Relaxed structures from a DFT study of SiFI3 adsorbed on Si-terminated NbSi2(10-12)

They can include metastable forms and reference structures, such as a clean host or a free molecule. Learned potentials proposed many of the starting structures, and made any amorphous part.

A slab (FI3Nb27Si61), relaxed in rev-vdW-DF2 with the first 45 atoms held:
92
Lattice="14.3393 0 0 -4.658 10.7008 0 0 0 25" pbc="T T F"
Si 10.837 1.617 6
Si 6.56 2.243 6.037
Si -0.275 5.184 6
Si 9.787 5.81 6.037
Si 2.952 8.751 6
Si -1.325 9.377 6.037
Si 13.782 0.504 6.487
Si 2.67 4.071 6.487
Si 5.897 7.638 6.487
Nb 8.364 0.541 6.881
Si 4.105 1.081 6.863
Nb 11.592 4.108 6.881
Si 7.332 4.648 6.863
Nb 0.479 7.674 6.881
Si 10.559 8.215 6.863
Nb 0.284 2.986 7.313
Nb 3.511 6.553 7.313
Nb 6.738 10.12 7.313
Nb 1.702 0.082 7.744
Nb 4.929 3.648 7.744
Nb 8.156 7.215 7.744
Si 9.119 3.031 7.763
Si -1.993 6.598 7.763
Si 1.234 10.165 7.763
Si 12.238 1.901 8.138
Si 1.126 5.468 8.138
Si 4.353 9.035 8.138
Si 6.803 2.023 8.588
Si 2.526 2.649 8.626
Si 10.03 5.59 8.588
Si 5.753 6.216 8.626
Si -1.082 9.157 8.588
Si 8.981 9.783 8.626
Si 9.748 0.911 9.076
Si -1.364 4.478 9.076
Si 1.863 8.045 9.076
Nb 4.331 0.947 9.47
Si 0.071 1.487 9.451
Nb 7.558 4.514 9.47
Si 3.298 5.054 9.451
Nb 10.785 8.081 9.47
Si 6.525 8.621 9.451
Nb 10.589 3.393 9.901
Nb -0.523 6.96 9.901
Nb 2.704 10.526 9.901
Nb 12.006 0.492 10.309
Si 5.096 3.428 10.344
Nb 0.889 4.061 10.304
Si 8.311 6.991 10.324
Nb 4.123 7.627 10.306
Si -2.802 10.556 10.321
Si 8.213 2.307 10.719
Si 11.451 5.869 10.71
Si 0.336 9.439 10.711
Si 2.713 2.415 11.208
Si 12.837 3.07 11.178
Si 1.717 6.641 11.185
Si 4.946 10.204 11.181
Si 5.937 5.982 11.278
Si 9.18 9.564 11.257
Si 5.698 1.337 11.729
Si 8.934 4.869 11.721
Si -2.168 8.459 11.705
Nb 0.309 1.382 12.033
Nb 3.514 4.946 12.022
Nb 6.758 8.527 12.032
Si 10.48 1.882 12.199
Si -0.646 5.462 12.209
Si 2.574 9.029 12.207
Nb 3.356 0.201 12.406
Nb 9.829 7.336 12.403
Nb 6.574 3.771 12.491
Si 12.276 0.227 12.949
Nb 7.964 0.878 12.864
Si 1.169 3.783 12.94
Nb 11.198 4.449 12.867
Si 4.356 7.345 12.947
Nb 0.083 8.017 12.868
Si 4.086 2.637 13.195
Si 7.496 6.279 13.158
Si -3.672 9.771 13.204
Si 12.825 2.605 13.575
Si 8.976 3.24 13.596
Si 1.678 6.144 13.582
Si -2.182 6.86 13.603
Si 4.907 9.709 13.577
Si 1.044 10.415 13.598
I 6.203 4.568 15.514
I 2.302 3.693 16.705
Si 4.686 3.289 17.149
I 5.204 0.901 17.282
F 5.016 3.947 18.577

A slab (FI3Nb27Si61), relaxed in rev-vdW-DF2 with the first 45 atoms held:
92
Lattice="14.3393 0 0 -4.658 10.7008 0 0 0 25" pbc="T T F"
Si 10.837 1.617 6
Si 6.56 2.243 6.037
Si -0.275 5.184 6
Si 9.787 5.81 6.037
Si 2.952 8.751 6
Si -1.325 9.377 6.037
Si 13.782 0.504 6.487
Si 2.67 4.071 6.487
Si 5.897 7.638 6.487
Nb 8.364 0.541 6.881
Si 4.105 1.081 6.863
Nb 11.592 4.108 6.881
Si 7.332 4.648 6.863
Nb 0.479 7.674 6.881
Si 10.559 8.215 6.863
Nb 0.284 2.986 7.313
Nb 3.511 6.553 7.313
Nb 6.738 10.12 7.313
Nb 1.702 0.082 7.744
Nb 4.929 3.648 7.744
Nb 8.156 7.215 7.744
Si 9.119 3.031 7.763
Si -1.993 6.598 7.763
Si 1.234 10.165 7.763
Si 12.238 1.901 8.138
Si 1.126 5.468 8.138
Si 4.353 9.035 8.138
Si 6.803 2.023 8.588
Si 2.526 2.649 8.626
Si 10.03 5.59 8.588
Si 5.753 6.216 8.626
Si -1.082 9.157 8.588
Si 8.981 9.783 8.626
Si 9.748 0.911 9.076
Si -1.364 4.478 9.076
Si 1.863 8.045 9.076
Nb 4.331 0.947 9.47
Si 0.071 1.487 9.451
Nb 7.558 4.514 9.47
Si 3.298 5.054 9.451
Nb 10.785 8.081 9.47
Si 6.525 8.621 9.451
Nb 10.589 3.393 9.901
Nb -0.523 6.96 9.901
Nb 2.704 10.526 9.901
Nb 12.006 0.493 10.31
Si 5.087 3.438 10.316
Nb 0.895 4.066 10.314
Si 8.311 6.991 10.321
Nb 4.12 7.63 10.314
Si -2.801 10.561 10.321
Si 8.222 2.306 10.706
Si 11.447 5.873 10.71
Si 0.337 9.432 10.748
Si 2.729 2.437 11.249
Si 12.841 3.071 11.183
Si 1.722 6.65 11.168
Si 9.187 9.567 11.248
Si 4.951 10.201 11.181
Si 5.961 6.006 11.255
Si 5.726 1.357 11.66
Si 8.934 4.896 11.713
Si -2.151 8.468 11.709
Nb 0.313 1.381 12.037
Nb 3.547 4.951 12.026
Nb 6.767 8.517 12.038
Si 10.462 1.897 12.207
Si -0.646 5.45 12.208
Si 2.573 9.042 12.244
Nb 3.357 0.224 12.412
Nb 6.586 3.78 12.405
Nb 9.816 7.343 12.401
Si 12.28 0.194 12.947
Nb 7.973 0.896 12.866
Nb 11.191 4.439 12.858
Si 4.382 7.367 12.949
Si 1.17 3.758 12.954
Nb 0.105 8.013 12.959
Si 4.203 2.646 13.204
Si 7.426 6.203 13.216
Si -3.676 9.77 13.204
Si 1.738 6.112 13.527
Si -2.227 6.835 13.548
Si 12.754 2.535 13.568
Si 8.917 3.296 13.605
Si 4.933 9.746 13.579
Si 1.033 10.55 13.565
I 0.2 8.643 15.948
I -0.889 4.767 16.424
I 3.002 5.825 16.804
Si 0.67 6.49 17.195
F 0.487 6.829 18.75

A slab (FI3Nb27Si61), relaxed in rev-vdW-DF2 with the first 45 atoms held:
92
Lattice="14.3393 0 0 -4.658 10.7008 0 0 0 25" pbc="T T F"
Si 10.837 1.617 6
Si 6.56 2.243 6.037
Si -0.275 5.184 6
Si 9.787 5.81 6.037
Si 2.952 8.751 6
Si -1.325 9.377 6.037
Si 13.782 0.504 6.487
Si 2.67 4.071 6.487
Si 5.897 7.638 6.487
Nb 8.364 0.541 6.881
Si 4.105 1.081 6.863
Nb 11.592 4.108 6.881
Si 7.332 4.648 6.863
Nb 0.479 7.674 6.881
Si 10.559 8.215 6.863
Nb 0.284 2.986 7.313
Nb 3.511 6.553 7.313
Nb 6.738 10.12 7.313
Nb 1.702 0.082 7.744
Nb 4.929 3.648 7.744
Nb 8.156 7.215 7.744
Si 9.119 3.031 7.763
Si -1.993 6.598 7.763
Si 1.234 10.165 7.763
Si 12.238 1.901 8.138
Si 1.126 5.468 8.138
Si 4.353 9.035 8.138
Si 6.803 2.023 8.588
Si 2.526 2.649 8.626
Si 10.03 5.59 8.588
Si 5.753 6.216 8.626
Si -1.082 9.157 8.588
Si 8.981 9.783 8.626
Si 9.748 0.911 9.076
Si -1.364 4.478 9.076
Si 1.863 8.045 9.076
Nb 4.331 0.947 9.47
Si 0.071 1.487 9.451
Nb 7.558 4.514 9.47
Si 3.298 5.054 9.451
Nb 10.785 8.081 9.47
Si 6.525 8.621 9.451
Nb 10.589 3.393 9.901
Nb -0.523 6.96 9.901
Nb 2.704 10.526 9.901
Nb 12.007 0.491 10.31
Si 5.104 3.426 10.345
Nb 0.887 4.064 10.303
Si 8.308 6.986 10.326
Nb 4.121 7.626 10.305
Si -2.802 10.553 10.326
Si 8.211 2.306 10.723
Si 11.448 5.871 10.709
Si 0.336 9.438 10.712
Si 2.701 2.408 11.192
Si 12.838 3.07 11.178
Si 1.718 6.64 11.181
Si 4.948 10.199 11.182
Si 5.95 5.981 11.255
Si 9.181 9.56 11.256
Si 5.697 1.331 11.735
Si 8.924 4.885 11.72
Si -2.176 8.457 11.709
Nb 0.306 1.381 12.035
Nb 3.517 4.946 12.024
Nb 6.761 8.514 12.035
Si 10.485 1.877 12.191
Si -0.648 5.464 12.208
Si 2.578 9.025 12.207
Nb 3.354 0.2 12.419
Nb 9.814 7.333 12.413
Nb 6.57 3.77 12.493
Si 12.277 0.222 12.949
Nb 7.968 0.874 12.869
Si 1.167 3.787 12.934
Nb 11.2 4.453 12.861
Si 4.378 7.331 12.942
Nb 0.081 8.015 12.867
Si 4.057 2.653 13.173
Si 7.438 6.239 13.198
Si -3.68 9.77 13.211
Si 12.823 2.606 13.573
Si 8.992 3.249 13.574
Si 1.689 6.155 13.579
Si -2.187 6.86 13.602
Si 4.907 9.699 13.575
Si 1.044 10.397 13.602
I 6.339 3.082 15.632
I 5.276 6.923 16.617
I 2.444 4.01 16.695
Si 4.81 4.554 17.026
F 5.182 4.227 18.551

A slab (FI3Nb27Si61), relaxed in rev-vdW-DF2 with the first 45 atoms held:
92
Lattice="14.3393 0 0 -4.658 10.7008 0 0 0 25" pbc="T T F"
Si 10.837 1.617 6
Si 6.56 2.243 6.037
Si -0.275 5.184 6
Si 9.787 5.81 6.037
Si 2.952 8.751 6
Si -1.325 9.377 6.037
Si 13.782 0.504 6.487
Si 2.67 4.071 6.487
Si 5.897 7.638 6.487
Nb 8.364 0.541 6.881
Si 4.105 1.081 6.863
Nb 11.592 4.108 6.881
Si 7.332 4.648 6.863
Nb 0.479 7.674 6.881
Si 10.559 8.215 6.863
Nb 0.284 2.986 7.313
Nb 3.511 6.553 7.313
Nb 6.738 10.12 7.313
Nb 1.702 0.082 7.744
Nb 4.929 3.648 7.744
Nb 8.156 7.215 7.744
Si 9.119 3.031 7.763
Si -1.993 6.598 7.763
Si 1.234 10.165 7.763
Si 12.238 1.901 8.138
Si 1.126 5.468 8.138
Si 4.353 9.035 8.138
Si 6.803 2.023 8.588
Si 2.526 2.649 8.626
Si 10.03 5.59 8.588
Si 5.753 6.216 8.626
Si -1.082 9.157 8.588
Si 8.981 9.783 8.626
Si 9.748 0.911 9.076
Si -1.364 4.478 9.076
Si 1.863 8.045 9.076
Nb 4.331 0.947 9.47
Si 0.071 1.487 9.451
Nb 7.558 4.514 9.47
Si 3.298 5.054 9.451
Nb 10.785 8.081 9.47
Si 6.525 8.621 9.451
Nb 10.589 3.393 9.901
Nb -0.523 6.96 9.901
Nb 2.704 10.526 9.901
Nb 12.004 0.495 10.306
Si 5.086 3.429 10.317
Nb 0.894 4.062 10.31
Si 8.316 7.001 10.317
Nb 4.122 7.632 10.315
Si -2.805 10.557 10.317
Si 8.224 2.306 10.741
Si 11.45 5.872 10.707
Si 0.333 9.433 10.708
Si 2.727 2.436 11.244
Si 12.838 3.066 11.174
Si 1.726 6.633 11.182
Si 4.949 10.211 11.165
Si 5.954 6.006 11.254
Si 9.187 9.569 11.253
Si 5.729 1.337 11.712
Si 8.945 4.915 11.677
Si -2.181 8.463 11.715
Nb 0.312 1.386 12.04
Nb 3.541 4.951 12.037
Nb 6.77 8.517 12.03
Si 10.472 1.896 12.231
Si -0.648 5.461 12.211
Si 2.594 9.022 12.219
Nb 3.35 0.212 12.393
Nb 6.586 3.789 12.4
Nb 9.814 7.345 12.407
Si 12.286 0.231 12.931
Si 1.168 3.785 12.947
Nb 11.193 4.457 12.86
Nb 0.077 8.001 12.861
Nb 7.985 0.889 12.951
Si 4.394 7.337 12.959
Si 4.194 2.645 13.199
Si 7.437 6.204 13.207
Si -3.69 9.77 13.217
Si 4.982 9.714 13.531
Si 0.966 10.369 13.526
Si 12.83 2.628 13.573
Si 8.919 3.362 13.569
Si 1.679 6.144 13.578
Si -2.196 6.857 13.603
I 7.349 0.928 15.878
I 11.346 0.495 16.679
Si 9.304 1.672 17.368
I 9.605 4.099 17.414
F 8.916 1.187 18.848
